Relaxed surfaces of AgHg2GaS4 (I-42m)

Miller indices refer to the conventional cell with roughly a = 5.8 Å, c = 11.1 Å. A slab's termination, or an adsorbate's site, needn't be the most stable one. Unless it was free, the lattice is the bulk crystal's, which may come from another functional.

A (001) slab (3 Ag, 3 Ga, 6 Hg and 12 S atoms), relaxed in r2SCAN+rVV10:
24
Lattice="5.8169 0 0 0 5.8169 0 0 0 30.9613" pbc="T T F"
Hg 0 2.908 8.382
S 1.803 1.441 8.574
S 4.014 4.376 8.574
Ag 0 0 9.805
Ga 2.908 2.908 9.962
S 4.297 1.581 11.219
S 1.52 4.236 11.219
Hg 2.908 0 12.643
Hg 0 2.908 12.795
S 1.366 1.323 14.217
S 4.451 4.494 14.217
Ga 0 0 15.481
Ag 2.908 2.908 15.481
S 4.451 1.323 16.744
S 1.366 4.494 16.744
Hg 0 2.908 18.166
Hg 2.908 0 18.318
S 1.52 1.581 19.743
S 4.297 4.236 19.743
Ga 2.908 2.908 20.999
Ag 0 0 21.156
S 4.014 1.441 22.387
S 1.803 4.376 22.387
Hg 0 2.908 22.58

A (001) slab (3 Ag, 3 Ga, 6 Hg and 12 S atoms), relaxed in r2SCAN+rVV10 with the first 12 atoms held:
24
Lattice="5.8169 0 0 0 5.8169 0 0 0 29.6994" pbc="T T F"
S 1.344 1.344 11.459
S 4.473 4.473 11.459
Ga 0 0 12.72
Ag 2.908 2.908 12.72
S 4.473 1.344 13.982
S 1.344 4.473 13.982
Hg 2.908 0 15.481
Hg 0 2.908 15.481
S 1.565 1.565 16.979
S 4.252 4.252 16.979
Ag 0 0 18.241
Ga 2.908 2.908 18.241
Ga 2.908 2.908 6.641
Ag 0 0 8.112
S 4.163 1.653 8.41
S 1.653 4.163 8.41
Hg 2.908 0 9.943
Hg 0 2.908 9.943
S 4.236 1.581 19.504
S 1.581 4.236 19.504
Hg 2.908 0 21.031
Hg 0 2.908 21.031
S 0.738 0.738 22.364
S 5.079 5.079 22.364

A (101) slab (6 Ag, 6 Ga, 12 Hg and 24 S atoms), relaxed in r2SCAN+rVV10:
48
Lattice="5.8169 0 0 0 12.4795 0 0 0 29.8389" pbc="T T F"
S 4.745 4.363 7.806
S 1.787 10.396 7.856
Ag 5.799 11.88 8.192
Hg 2.956 3.463 8.968
S 1.413 6.577 9.046
S 3.95 0.557 9.108
Hg 0.27 8.8 9.077
Ga 5.765 4.956 9.702
Ga 2.882 11.121 9.712
S 1.182 3.129 10.491
S 4.169 9.369 10.495
Hg 5.704 0.841 10.899
Hg 2.787 7.207 11.038
S 4.485 5.409 11.554
S 1.558 11.562 11.554
Ag 2.922 3.528 12.334
Ag 5.792 9.757 12.443
S 4.522 1.691 13.066
S 1.565 7.92 13.17
Hg 0.01 5.954 13.647
Hg 2.902 12.32 13.605
S 1.356 3.905 14.32
S 4.2 10.207 14.356
Ga 0.003 2.158 14.894
Ga 2.911 8.427 14.944
S 1.291 0.378 15.483
S 4.264 6.68 15.519
Hg 2.919 4.631 16.192
Hg 5.81 10.744 16.234
S 4.473 2.666 16.669
S 1.613 8.894 16.773
Ag 2.883 0.829 17.396
Ag 0.013 7.057 17.505
S 1.577 5.177 18.285
S 4.466 11.503 18.285
Hg 5.696 3.378 18.801
Hg 2.796 9.744 18.94
S 1.26 1.216 19.344
S 4.09 7.456 19.348
Ga 2.857 5.63 20.137
Ga 5.79 11.944 20.127
S 1.041 10.028 20.731
Hg 3.178 1.785 20.762
S 4.321 4.008 20.793
Hg 0.047 7.122 20.871
Ag 2.891 11.185 21.646
S 4.695 0.189 21.983
S 1.836 6.222 22.033
